Relaxed structures from a DFT study of an adlayer of chd on Ir(211)

They can include metastable forms and reference structures, such as a clean host or a free molecule. Learned potentials proposed many of the starting structures, and made any amorphous part.

A slab (C42H56Ir120), relaxed in rev-vdW-DF2 with the first 60 atoms held:
218
Lattice="13.643 0 0 -2.7286 13.3674 0 0 0 27.5" pbc="T T F"
Ir 6.822 0 6
Ir -0.273 1.337 6
Ir 6.276 2.674 6
Ir -0.819 4.01 6
Ir 5.73 5.347 6
Ir -1.364 6.684 6
Ir 5.184 8.02 6
Ir -1.91 9.357 6
Ir 4.639 10.694 6
Ir -2.456 12.031 6
Ir 2.183 0.446 6.788
Ir 8.732 1.782 6.788
Ir 1.637 3.119 6.788
Ir 8.186 4.456 6.788
Ir 1.091 5.792 6.788
Ir 7.64 7.129 6.788
Ir 0.546 8.466 6.788
Ir 7.094 9.803 6.788
Ir 0 11.139 6.788
Ir 6.549 12.476 6.788
Ir 11.187 0.891 7.575
Ir 4.093 2.228 7.575
Ir 10.642 3.565 7.575
Ir 3.547 4.901 7.575
Ir 10.096 6.238 7.575
Ir 3.002 7.575 7.575
Ir 9.55 8.912 7.575
Ir 2.456 10.248 7.575
Ir 9.004 11.585 7.575
Ir 1.91 12.922 7.575
Ir 0 0 8.363
Ir 6.549 1.337 8.363
Ir -0.546 2.674 8.363
Ir 6.003 4.01 8.363
Ir -1.091 5.347 8.363
Ir 5.457 6.684 8.363
Ir -1.637 8.02 8.363
Ir 4.912 9.357 8.363
Ir -2.183 10.694 8.363
Ir 4.366 12.031 8.363
Ir 9.004 0.446 9.151
Ir 1.91 1.782 9.151
Ir 8.459 3.119 9.151
Ir 1.364 4.456 9.151
Ir 7.913 5.792 9.151
Ir 0.819 7.129 9.151
Ir 7.367 8.466 9.151
Ir 0.273 9.803 9.151
Ir 6.822 11.139 9.151
Ir -0.273 12.476 9.151
Ir 4.366 0.891 9.938
Ir 10.914 2.228 9.938
Ir 3.82 3.565 9.938
Ir 10.369 4.901 9.938
Ir 3.274 6.238 9.938
Ir 9.823 7.575 9.938
Ir 2.729 8.912 9.938
Ir 9.277 10.248 9.938
Ir 2.183 11.585 9.938
Ir 8.732 12.922 9.938
Ir 13.353 1.341 10.707
Ir 6.259 2.673 10.7
Ir 12.806 4.006 10.71
Ir 5.705 5.351 10.732
Ir 12.257 6.674 10.705
Ir 5.162 8 10.734
Ir 11.72 9.354 10.699
Ir 4.616 10.688 10.704
Ir 11.159 12.027 10.707
Ir 4.067 13.365 10.716
Ir 2.156 0.439 11.45
Ir 8.712 1.776 11.488
Ir 1.609 3.128 11.476
Ir 8.16 4.426 11.494
Ir 1.074 5.786 11.469
Ir 7.597 7.128 11.483
Ir 0.527 8.45 11.456
Ir 7.064 9.783 11.478
Ir -0.03 11.136 11.454
Ir 6.518 12.477 11.476
Ir 11.175 0.9 12.273
Ir 4.098 2.227 12.268
Ir 10.649 3.567 12.294
Ir 3.546 4.887 12.337
Ir 10.096 6.246 12.257
Ir 3.016 7.58 12.338
Ir 9.554 8.929 12.271
Ir 2.451 10.252 12.272
Ir 9.01 11.589 12.261
Ir 1.913 12.931 12.327
Ir 6.525 1.341 13.046
Ir 13.63 0.004 13.102
Ir 13.065 2.658 13.111
Ir 6.007 4.017 13.08
Ir 12.538 5.347 13.1
Ir 11.989 8.032 13.089
Ir 4.893 9.365 13.074
Ir 11.444 10.684 13.137
Ir 4.375 12.02 13.093
Ir 5.464 6.679 13.35
Ir 1.859 1.754 13.741
Ir 1.297 4.43 13.835
Ir 7.951 5.776 13.771
Ir 0.767 7.142 13.751
Ir 0.212 9.789 13.757
Ir 6.806 11.143 13.775
Ir -0.328 12.457 13.763
Ir 8.984 0.423 13.861
Ir 8.451 3.117 13.942
Ir 7.349 8.494 13.914
Ir 3.754 3.506 14.533
Ir 9.758 7.567 14.524
Ir 2.087 11.582 14.518
Ir 8.682 12.892 14.525
Ir 4.262 0.837 14.624
Ir 10.899 2.223 14.59
Ir 10.399 4.989 14.581
Ir 2.643 8.901 14.619
Ir 9.204 10.284 14.599
Ir 3.068 6.155 14.662
C 5.56 6.835 15.49
H 7.157 0.012 15.694
C 6.232 8.157 15.746
H 5.499 8.973 15.681
C 8.058 0.634 15.781
C 7.68 2.066 15.757
H 6.621 2.311 15.78
H 7.293 5.591 15.769
C 0.808 4.563 15.906
H -0.163 5.069 15.886
H 4.482 6.903 15.903
H 5.747 4.75 15.99
H -0.95 7.589 15.95
H -2.01 12.306 16.002
H 1.351 2.473 16.112
C 8.649 3.035 16.127
C 6.258 5.699 16.209
H 4.887 10.62 16.169
C 2.747 10.39 16.276
H 1.886 11.191 16.337
H -0.339 2.814 16.398
H 3.366 2.989 16.359
C 1.874 5.504 16.4
C 10.621 7.28 16.411
C 9.528 12.523 16.41
H 0.237 0.574 16.498
C 4.148 2.137 16.455
C 9.994 2.499 16.508
H -1.776 9.059 16.494
H 2.426 0.79 16.579
C 3.519 0.833 16.615
C 0.675 3.208 16.593
H 8.31 3.981 16.557
C 10.683 5.793 16.594
H 1.426 6.495 16.59
C 9.229 11.069 16.62
C 11.945 7.977 16.669
H 1.079 9.063 16.747
C 2.174 9.129 16.718
H 6.772 12.7 16.733
C 10.976 12.873 16.69
H 8.155 10.926 16.838
C 4.067 10.861 16.866
H 4.058 11.957 16.897
C 8.908 0.226 16.991
H 10.604 3.274 16.976
H 9.711 5.408 16.962
H 9.791 7.717 17.002
C 7.007 8.269 16.998
H 8.871 13.171 17.013
H 7.464 9.238 17.2
H 5.743 3.426 17.311
H 2.415 12.985 17.328
C 9.79 1.365 17.513
C 5.143 2.534 17.475
C 11.762 5.329 17.499
H 11.894 4.255 17.646
C 2.638 5.045 17.582
C 6.47 5.954 17.704
C 10.034 10.411 17.668
C 1.42 13.306 17.671
C 2.874 8.389 17.771
H 0.809 12.402 17.822
H 5.495 13.277 17.802
H 10.753 1.003 17.905
H 3.546 5.59 17.854
C 7.098 7.296 17.921
H 9.786 9.377 17.919
H 2.491 7.407 18.043
C 0.997 3.23 18.095
H 7.102 5.155 18.133
C -1.209 7.654 18.084
C -2.314 12.49 18.133
H 5.507 5.887 18.249
C -1.134 6.168 18.245
H -0.221 8.11 18.271
C 4.372 10.317 18.27
H -1.238 12.642 18.318
H 9.284 1.829 18.385
C 2.224 4.043 18.382
C 10.954 11.063 18.404
H 1.136 2.194 18.455
C 3.886 8.918 18.482
H 5.456 10.384 18.46
C 5.198 1.925 18.674
H 0.142 3.625 18.676
H 11.756 8.093 18.843
H 7.622 7.482 18.864
H 10.809 13.158 18.851
C 4.371 0.71 18.976
H -0.426 5.759 18.971
H 3.899 10.964 19.038
H 11.442 10.549 19.238
H 2.805 3.802 19.277
H 4.329 8.342 19.3
H 3.407 1.008 19.435
H 5.851 2.33 19.453
H 4.876 0.067 19.715

A slab (C42H56Ir120), relaxed in rev-vdW-DF2 with the first 60 atoms held:
218
Lattice="13.643 0 0 -2.7286 13.3674 0 0 0 27.5" pbc="T T F"
Ir 6.822 0 6
Ir -0.273 1.337 6
Ir 6.276 2.674 6
Ir -0.819 4.01 6
Ir 5.73 5.347 6
Ir -1.364 6.684 6
Ir 5.184 8.02 6
Ir -1.91 9.357 6
Ir 4.639 10.694 6
Ir -2.456 12.031 6
Ir 2.183 0.446 6.788
Ir 8.732 1.782 6.788
Ir 1.637 3.119 6.788
Ir 8.186 4.456 6.788
Ir 1.091 5.792 6.788
Ir 7.64 7.129 6.788
Ir 0.546 8.466 6.788
Ir 7.094 9.803 6.788
Ir 0 11.139 6.788
Ir 6.549 12.476 6.788
Ir 11.187 0.891 7.575
Ir 4.093 2.228 7.575
Ir 10.642 3.565 7.575
Ir 3.547 4.901 7.575
Ir 10.096 6.238 7.575
Ir 3.002 7.575 7.575
Ir 9.55 8.912 7.575
Ir 2.456 10.248 7.575
Ir 9.004 11.585 7.575
Ir 1.91 12.922 7.575
Ir 0 0 8.363
Ir 6.549 1.337 8.363
Ir -0.546 2.674 8.363
Ir 6.003 4.01 8.363
Ir -1.091 5.347 8.363
Ir 5.457 6.684 8.363
Ir -1.637 8.02 8.363
Ir 4.912 9.357 8.363
Ir -2.183 10.694 8.363
Ir 4.366 12.031 8.363
Ir 9.004 0.446 9.151
Ir 1.91 1.782 9.151
Ir 8.459 3.119 9.151
Ir 1.364 4.456 9.151
Ir 7.913 5.792 9.151
Ir 0.819 7.129 9.151
Ir 7.367 8.466 9.151
Ir 0.273 9.803 9.151
Ir 6.822 11.139 9.151
Ir -0.273 12.476 9.151
Ir 4.366 0.891 9.938
Ir 10.914 2.228 9.938
Ir 3.82 3.565 9.938
Ir 10.369 4.901 9.938
Ir 3.274 6.238 9.938
Ir 9.823 7.575 9.938
Ir 2.729 8.912 9.938
Ir 9.277 10.248 9.938
Ir 2.183 11.585 9.938
Ir 8.732 12.922 9.938
Ir 6.794 -0.001 10.713
Ir 13.355 1.338 10.71
Ir 6.256 2.672 10.71
Ir 12.802 4.004 10.703
Ir 5.71 5.347 10.725
Ir 12.252 6.678 10.707
Ir 5.164 8.004 10.729
Ir 11.718 9.355 10.699
Ir 4.617 10.689 10.699
Ir 11.158 12.027 10.709
Ir 2.16 0.444 11.456
Ir 8.715 1.78 11.485
Ir 1.612 3.118 11.468
Ir 8.162 4.432 11.508
Ir 1.074 5.787 11.46
Ir 7.605 7.122 11.491
Ir 0.53 8.454 11.452
Ir 7.072 9.784 11.477
Ir -0.033 11.14 11.455
Ir 6.519 12.481 11.473
Ir 11.177 0.917 12.271
Ir 4.106 2.218 12.309
Ir 10.636 3.594 12.327
Ir 3.544 4.888 12.276
Ir 10.096 6.252 12.304
Ir 3.017 7.578 12.338
Ir 9.532 8.918 12.293
Ir 2.453 10.258 12.265
Ir 9.01 11.586 12.268
Ir 1.914 12.932 12.342
Ir 13.636 0 13.118
Ir 6.524 1.338 13.054
Ir 13.066 2.659 13.1
Ir 5.988 4.001 13.091
Ir -1.074 5.346 13.054
Ir -1.643 8.043 13.075
Ir 4.898 9.377 13.06
Ir 11.442 10.689 13.135
Ir 4.376 12.024 13.094
Ir 5.495 6.66 13.299
Ir 1.872 1.76 13.75
Ir 8.987 0.43 13.85
Ir 1.279 4.419 13.834
Ir 7.947 5.773 13.782
Ir 0.777 7.128 13.752
Ir 0.212 9.8 13.756
Ir 6.798 11.155 13.762
Ir -0.32 12.449 13.769
Ir 8.443 3.123 13.95
Ir 7.338 8.489 13.902
Ir 2.12 11.58 14.523
Ir 8.687 12.903 14.519
Ir 10.889 2.219 14.601
Ir 3.692 3.571 14.566
Ir 10.504 4.997 14.614
Ir 3.113 6.227 14.558
Ir 9.832 7.634 14.565
Ir 2.631 8.912 14.61
Ir 9.167 10.292 14.611
Ir 4.247 0.846 14.653
C 5.551 6.796 15.428
H 5.349 8.91 15.476
H -0.328 6.6 15.615
C 6.128 8.154 15.681
H 4.422 13.361 15.681
C 8.044 0.626 15.766
C 7.671 2.063 15.755
H 6.615 2.331 15.791
H 4.467 6.869 15.827
C 1.191 4.209 15.935
H 7.308 5.637 15.865
H 5.796 4.719 16.018
H 1.004 2.058 16.07
C 8.645 3.023 16.131
H -0.973 8.722 16.111
C 6.242 5.707 16.225
H -0.503 2.897 16.281
C 2.66 4.366 16.26
H 0.644 5.086 16.287
H 2.835 5.543 16.302
C 2.736 10.28 16.329
C 11.658 5.464 16.434
H 4.9 10.365 16.426
H 1.977 11.155 16.372
C 9.987 2.484 16.527
C 0.569 2.964 16.538
C -0.974 6.589 16.531
C 10.659 8.142 16.48
H -2.299 11.889 16.461
C 9.262 12.44 16.473
H 2.578 1.488 16.625
H 8.291 3.965 16.554
H 7.672 10.992 16.611
C 8.774 11.033 16.643
C 3.399 0.779 16.667
H 4.779 2.428 16.743
C 10.268 5.69 16.691
C 9.75 7.056 16.655
C -1.522 7.995 16.739
C 2.051 9.04 16.668
H 0.956 9.056 16.673
H 6.783 12.712 16.678
H 0.138 0.249 16.75
C 4.695 1.338 16.803
H 12.058 4.502 16.762
H 10.303 9.125 16.761
H 0.477 11.985 16.752
C 8.897 0.205 16.967
H 10.608 3.24 17.024
C 6.648 8.378 17.036
C 4.031 10.645 17.037
C 10.68 12.607 16.977
H 8.628 13.173 16.988
H 8.752 7.24 17.051
H 4.074 11.739 17.12
H 9.698 4.96 17.267
H 6.925 9.401 17.286
H -0.29 6.345 17.364
C 0.335 12.861 17.401
C 9.741 1.352 17.529
C 3.05 3.951 17.626
H -0.734 12.87 17.612
C 6.273 6.018 17.727
C 2.665 8.157 17.666
C 5.637 0.746 17.751
H 6.638 1.17 17.82
H 2.26 7.146 17.774
H -1.361 8.312 17.791
H 5.502 13.195 17.764
C 9.226 10.392 17.903
H 10.683 1.001 17.978
H 4.06 4.182 17.976
C 6.675 7.434 17.994
C 0.79 2.935 18.06
H 6.951 5.311 18.241
H 5.272 5.837 18.167
H 8.793 9.426 18.174
H 9.185 1.818 18.37
C 2.19 3.318 18.45
C 4.128 10.017 18.437
H 0.551 1.933 18.459
C 3.632 8.6 18.49
C 10.674 12.33 18.491
H 0.074 3.621 18.557
C 1.11 12.679 18.718
C 2.504 13.223 18.675
H 5.165 10.08 18.8
C 10.034 11.009 18.785
H -1.951 12.347 18.916
H 6.978 7.7 19.013
H 1.123 11.607 18.987
H 10.128 13.139 19.02
H 3.526 10.616 19.149
H 4.026 7.944 19.271
H 2.526 3.049 19.457
H 3.192 12.927 19.474
H 0.574 13.176 19.553
H 10.23 10.543 19.756

A slab (C48H64Ir120), relaxed in rev-vdW-DF2 with the first 60 atoms held:
232
Lattice="13.643 0 0 -2.7286 13.3674 0 0 0 27.5" pbc="T T F"
Ir 6.822 0 6
Ir -0.273 1.337 6
Ir 6.276 2.674 6
Ir -0.819 4.01 6
Ir 5.73 5.347 6
Ir -1.364 6.684 6
Ir 5.184 8.02 6
Ir -1.91 9.357 6
Ir 4.639 10.694 6
Ir -2.456 12.031 6
Ir 2.183 0.446 6.788
Ir 8.732 1.782 6.788
Ir 1.637 3.119 6.788
Ir 8.186 4.456 6.788
Ir 1.091 5.792 6.788
Ir 7.64 7.129 6.788
Ir 0.546 8.466 6.788
Ir 7.094 9.803 6.788
Ir 0 11.139 6.788
Ir 6.549 12.476 6.788
Ir 11.187 0.891 7.575
Ir 4.093 2.228 7.575
Ir 10.642 3.565 7.575
Ir 3.547 4.901 7.575
Ir 10.096 6.238 7.575
Ir 3.002 7.575 7.575
Ir 9.55 8.912 7.575
Ir 2.456 10.248 7.575
Ir 9.004 11.585 7.575
Ir 1.91 12.922 7.575
Ir 0 0 8.363
Ir 6.549 1.337 8.363
Ir -0.546 2.674 8.363
Ir 6.003 4.01 8.363
Ir -1.091 5.347 8.363
Ir 5.457 6.684 8.363
Ir -1.637 8.02 8.363
Ir 4.912 9.357 8.363
Ir -2.183 10.694 8.363
Ir 4.366 12.031 8.363
Ir 9.004 0.446 9.151
Ir 1.91 1.782 9.151
Ir 8.459 3.119 9.151
Ir 1.364 4.456 9.151
Ir 7.913 5.792 9.151
Ir 0.819 7.129 9.151
Ir 7.367 8.466 9.151
Ir 0.273 9.803 9.151
Ir 6.822 11.139 9.151
Ir -0.273 12.476 9.151
Ir 4.366 0.891 9.938
Ir 10.914 2.228 9.938
Ir 3.82 3.565 9.938
Ir 10.369 4.901 9.938
Ir 3.274 6.238 9.938
Ir 9.823 7.575 9.938
Ir 2.729 8.912 9.938
Ir 9.277 10.248 9.938
Ir 2.183 11.585 9.938
Ir 8.732 12.922 9.938
Ir 6.805 0.001 10.714
Ir 13.355 1.331 10.692
Ir 6.269 2.666 10.701
Ir 12.797 4.016 10.701
Ir 5.707 5.338 10.691
Ir 12.263 6.685 10.714
Ir 5.169 8.014 10.692
Ir 11.726 9.349 10.701
Ir 4.611 10.7 10.701
Ir 11.165 12.022 10.691
Ir 2.176 0.435 11.488
Ir 8.713 1.768 11.483
Ir 1.611 3.107 11.486
Ir 8.151 4.462 11.495
Ir 1.062 5.799 11.485
Ir 7.634 7.118 11.488
Ir 0.527 8.452 11.483
Ir 7.068 9.791 11.486
Ir -0.034 11.145 11.495
Ir 6.519 12.483 11.485
Ir 11.194 0.91 12.299
Ir 4.086 2.196 12.302
Ir 10.645 3.577 12.283
Ir 3.549 4.907 12.274
Ir 10.085 6.256 12.321
Ir 3.009 7.594 12.299
Ir 9.543 8.88 12.302
Ir 2.459 10.261 12.283
Ir 9.006 11.59 12.274
Ir 1.9 12.94 12.321
Ir 13.068 2.703 13.032
Ir 5.455 6.672 12.978
Ir 4.882 9.386 13.032
Ir 10.912 13.356 12.978
Ir 6.545 1.327 13.083
Ir 5.991 3.984 13.065
Ir 12.544 5.351 13.104
Ir 12.002 8.011 13.083
Ir 11.448 10.668 13.065
Ir 4.358 12.035 13.104
Ir 8.44 3.087 13.77
Ir 1.379 4.437 13.757
Ir 0.254 9.771 13.77
Ir 6.836 11.121 13.757
Ir 9.04 0.391 13.92
Ir 1.803 1.752 13.866
Ir 7.822 5.808 13.91
Ir 0.854 7.075 13.92
Ir 7.26 8.435 13.866
Ir -0.364 12.491 13.91
Ir 3.731 3.538 14.514
Ir 9.189 10.222 14.514
Ir 4.398 0.939 14.647
Ir 10.827 2.279 14.599
Ir 10.201 4.837 14.58
Ir 3.395 6.244 14.631
Ir 9.855 7.623 14.647
Ir 2.641 8.963 14.599
Ir 2.015 11.521 14.58
Ir 8.852 12.927 14.631
C 0.562 1.603 15.616
C 6.019 8.287 15.616
H 0.138 2.606 15.66
H 5.595 9.29 15.66
C 13.112 0.583 15.843
C 6.801 5.69 15.787
C 4.926 7.266 15.843
C -1.385 12.373 15.787
H 0.595 4.48 15.883
C 5.32 5.901 15.907
H 6.051 11.163 15.883
C 10.778 12.584 15.907
H 6.626 0.458 15.993
H 7.325 2.757 15.986
H 5.644 3.31 16.013
H 7.057 4.663 16.042
H -0.941 5.354 15.977
C 0.835 6.592 16.024
H 12.083 7.142 15.993
H -0.862 9.441 15.986
H 11.099 9.994 16.013
H -1.128 11.346 16.042
H 4.516 12.038 15.977
C 6.292 13.276 16.024
C 5.867 1.206 16.207
C 11.323 7.89 16.207
H 12.431 3.322 16.258
H 4.244 10.006 16.258
C 0.075 5.34 16.385
C 5.533 12.023 16.384
H 8.549 0.808 16.463
C 6.353 2.598 16.487
C 2.26 6.476 16.48
H 0.363 7.492 16.463
C -1.835 9.282 16.487
C 7.717 13.159 16.48
C 11.405 3.084 16.562
C 10.563 4.316 16.596
C 3.219 9.767 16.562
C 2.376 11 16.596
H 12.497 0.897 16.674
H 2.335 2.046 16.742
H 4.875 5.274 16.685
H 4.312 7.581 16.673
H 7.792 8.731 16.742
H 10.332 11.957 16.685
H 10.759 0.786 16.807
C 1.458 1.391 16.824
H 2.573 7.47 16.807
C 6.915 8.075 16.824
C 4.723 0.822 16.946
C 7.292 6.598 16.943
C 10.179 7.505 16.946
C -0.893 13.281 16.943
H 11.144 5.153 17.027
H 8.366 6.498 17.017
H 2.957 11.836 17.028
H 0.181 13.181 17.016
H 8.903 3.086 17.09
H 10.044 6.445 17.125
H 0.717 9.768 17.089
H 1.858 13.13 17.125
C 9.332 4.034 17.446
H 8.563 4.796 17.351
C 1.145 10.717 17.446
H 0.376 11.478 17.35
C 2.538 5.537 17.592
C 7.995 12.22 17.592
H 0.914 1.718 17.735
H 6.37 8.403 17.735
C 11.475 2.419 17.904
C 0.134 5.07 17.891
H 3.572 5.436 17.937
H 6.864 6.185 17.881
C 3.288 9.102 17.904
C 5.591 11.753 17.891
H 9.029 12.119 17.937
H -1.32 12.867 17.881
C 4.24 1.666 18.043
C 6.38 2.896 17.986
C 9.696 8.349 18.043
C -1.807 9.58 17.986
H 12.261 1.683 18.088
H 4.075 8.367 18.088
H 6.663 3.945 18.163
H -0.424 4.159 18.151
H -1.526 10.629 18.163
H 5.033 10.841 18.151
C 1.566 4.947 18.307
C 7.023 11.63 18.307
H -0.369 5.895 18.44
H 5.088 12.578 18.44
H 3.298 1.417 18.533
H 7.155 2.284 18.495
H 8.754 8.099 18.533
H -1.032 8.969 18.496
C 5.041 2.601 18.586
C 10.497 9.285 18.586
C 9.724 3.856 18.912
C 1.537 10.538 18.911
C 10.788 2.815 18.993
C 2.601 9.498 18.993
H 1.814 4.358 19.195
H 7.271 11.041 19.195
H 10.084 4.812 19.345
H 1.896 11.494 19.345
H 4.744 3.118 19.504
H 8.847 3.568 19.517
H 10.199 9.801 19.504
H 0.659 10.25 19.516
H 11.029 2.374 19.965
H 2.842 9.057 19.965

A slab (C48H64Ir120), relaxed in rev-vdW-DF2 with the first 60 atoms held:
232
Lattice="13.643 0 0 -2.7286 13.3674 0 0 0 27.5" pbc="T T F"
Ir 6.822 0 6
Ir -0.273 1.337 6
Ir 6.276 2.674 6
Ir -0.819 4.01 6
Ir 5.73 5.347 6
Ir -1.364 6.684 6
Ir 5.184 8.02 6
Ir -1.91 9.357 6
Ir 4.639 10.694 6
Ir -2.456 12.031 6
Ir 2.183 0.446 6.788
Ir 8.732 1.782 6.788
Ir 1.637 3.119 6.788
Ir 8.186 4.456 6.788
Ir 1.091 5.792 6.788
Ir 7.64 7.129 6.788
Ir 0.546 8.466 6.788
Ir 7.094 9.803 6.788
Ir 0 11.139 6.788
Ir 6.549 12.476 6.788
Ir 11.187 0.891 7.575
Ir 4.093 2.228 7.575
Ir 10.642 3.565 7.575
Ir 3.547 4.901 7.575
Ir 10.096 6.238 7.575
Ir 3.002 7.575 7.575
Ir 9.55 8.912 7.575
Ir 2.456 10.248 7.575
Ir 9.004 11.585 7.575
Ir 1.91 12.922 7.575
Ir 0 0 8.363
Ir 6.549 1.337 8.363
Ir -0.546 2.674 8.363
Ir 6.003 4.01 8.363
Ir -1.091 5.347 8.363
Ir 5.457 6.684 8.363
Ir -1.637 8.02 8.363
Ir 4.912 9.357 8.363
Ir -2.183 10.694 8.363
Ir 4.366 12.031 8.363
Ir 9.004 0.446 9.151
Ir 1.91 1.782 9.151
Ir 8.459 3.119 9.151
Ir 1.364 4.456 9.151
Ir 7.913 5.792 9.151
Ir 0.819 7.129 9.151
Ir 7.367 8.466 9.151
Ir 0.273 9.803 9.151
Ir 6.822 11.139 9.151
Ir -0.273 12.476 9.151
Ir 4.366 0.891 9.938
Ir 10.914 2.228 9.938
Ir 3.82 3.565 9.938
Ir 10.369 4.901 9.938
Ir 3.274 6.238 9.938
Ir 9.823 7.575 9.938
Ir 2.729 8.912 9.938
Ir 9.277 10.248 9.938
Ir 2.183 11.585 9.938
Ir 8.732 12.922 9.938
Ir 13.35 1.329 10.7
Ir 6.27 2.664 10.704
Ir 12.799 4.013 10.697
Ir 5.707 5.338 10.695
Ir 12.263 6.687 10.713
Ir 5.171 8.015 10.693
Ir 11.725 9.355 10.707
Ir 4.612 10.696 10.702
Ir 11.162 12.024 10.712
Ir 4.074 13.366 10.709
Ir 2.164 0.431 11.49
Ir 8.714 1.762 11.474
Ir 1.612 3.107 11.483
Ir 8.156 4.462 11.488
Ir 1.06 5.797 11.484
Ir 7.634 7.115 11.495
Ir 0.528 8.452 11.483
Ir 7.067 9.784 11.489
Ir -0.029 11.149 11.491
Ir 6.51 12.478 11.485
Ir 11.181 0.913 12.271
Ir 4.089 2.202 12.293
Ir 10.646 3.583 12.274
Ir 3.541 4.904 12.265
Ir 10.093 6.262 12.332
Ir 3 7.595 12.283
Ir 9.548 8.884 12.302
Ir 2.462 10.26 12.278
Ir 8.999 11.556 12.259
Ir 1.884 12.929 12.339
Ir 13.07 2.704 13.036
Ir 5.448 6.662 12.988
Ir 4.878 9.37 13.04
Ir -0.006 0.026 13.084
Ir 6.548 1.32 13.079
Ir 5.999 3.982 13.069
Ir 12.54 5.358 13.098
Ir -1.622 8.015 13.086
Ir 11.467 10.654 13.054
Ir 4.337 12.028 13.098
Ir 1.877 1.801 13.845
Ir 8.426 3.081 13.759
Ir 1.367 4.434 13.762
Ir 0.28 9.778 13.774
Ir 6.825 11.114 13.759
Ir 8.972 0.398 13.948
Ir 7.856 5.787 13.896
Ir 0.867 7.08 13.926
Ir 7.229 8.396 13.883
Ir -0.269 12.482 14.043
Ir 10.813 2.264 14.543
Ir 3.78 3.569 14.513
Ir 9.139 10.186 14.518
Ir 4.424 0.972 14.645
Ir 10.213 4.825 14.59
Ir 3.345 6.251 14.598
Ir 2.665 8.961 14.597
Ir 2.099 11.512 14.615
Ir 8.637 12.868 14.567
Ir 9.92 7.658 14.675
C 13.622 0.08 15.185
H 11.126 11.268 15.367
C -1.964 12.229 15.402
C 0.662 1.372 15.548
H -0.075 2.171 15.535
C 6.018 8.047 15.649
H 5.521 9.014 15.719
H 12.622 0.018 15.796
C 6.958 5.493 15.807
C 4.988 6.947 15.838
H 0.63 4.488 15.872
C 5.484 5.614 15.907
H 12.104 7.121 15.947
H -0.802 9.567 15.948
H 6.098 11.138 15.889
H 7.528 2.427 16.033
H 5.929 3.172 16.027
H 12.565 3.4 16.038
H 7.292 4.483 16.044
H -0.905 5.365 15.99
C 0.851 6.61 16.029
H 6.517 0.226 16.099
H 4.327 10.088 16.127
H 4.553 11.972 16.05
C 6.275 13.257 16.065
C 5.865 1.081 16.25
C 11.417 7.919 16.229
C -0.799 12.334 16.187
C 11.584 3.07 16.392
C 0.113 5.348 16.387
C 5.576 11.977 16.425
C 7.716 13.123 16.446
H 8.531 0.764 16.544
C 6.536 2.397 16.517
C 2.276 6.503 16.467
H 0.373 7.503 16.471
C 3.342 9.814 16.514
H -0.357 11.391 16.471
C 10.687 4.256 16.585
H 4.983 4.91 16.582
C -1.563 9.159 16.631
H 2.34 1.996 16.7
H 4.387 7.178 16.715
H 7.793 8.551 16.698
C 2.492 11.038 16.672
H 10.821 0.733 16.758
H 2.602 7.497 16.788
C 6.95 7.874 16.833
C 4.624 0.905 16.918
C 1.443 1.389 16.853
C 10.214 7.571 16.898
H 11.243 5.115 17.002
C 7.389 6.419 16.973
H 3.079 11.902 17.031
H 9.05 2.994 17.125
H 8.467 6.349 17.065
H 1.554 13.254 17.077
H 10.128 6.53 17.202
H 0.784 9.919 17.345
C -0.939 13.349 17.31
H 9.248 9.451 17.411
H 12.528 1.436 17.549
C 9.559 3.88 17.533
C 8.088 12.148 17.499
H 0.863 1.905 17.641
C 11.77 2.222 17.597
H 8.817 4.673 17.635
C 2.588 5.553 17.559
C 1.393 10.767 17.692
H 9.155 12.026 17.72
H 6.434 8.203 17.759
H 4.363 8.337 17.817
C 3.55 9.059 17.782
H 0.745 11.633 17.831
C 0.191 5.064 17.89
H 3.631 5.453 17.875
H 6.958 5.991 17.902
C 9.684 8.569 17.914
C -1.763 9.665 17.863
C 5.708 11.682 17.923
H -1.796 12.955 17.901
C 4.259 1.857 17.982
C 6.579 2.705 18.015
H -0.098 13.343 18.011
H -0.358 4.144 18.145
H 7.008 3.702 18.189
H -1.17 10.504 18.23
H 5.162 10.767 18.193
C 1.632 4.945 18.283
C 7.162 11.541 18.261
H 3.267 1.826 18.43
H -0.307 5.882 18.452
H 8.897 8.121 18.538
H 5.24 12.498 18.514
H 7.238 1.993 18.555
C 5.189 2.64 18.559
C 11.165 2.458 18.777
C 10.837 9.089 18.771
C 10.115 3.513 18.914
C 2.973 9.348 18.961
C 1.943 10.412 19.075
H 7.456 10.914 19.109
H 1.899 4.343 19.157
H 10.531 4.411 19.416
H 11.271 8.278 19.392
H 4.936 3.222 19.451
H 10.471 9.854 19.476
H 9.298 3.16 19.568
H 2.379 11.309 19.562
H 11.438 1.864 19.654
H 1.111 10.093 19.729
H 3.307 8.828 19.864
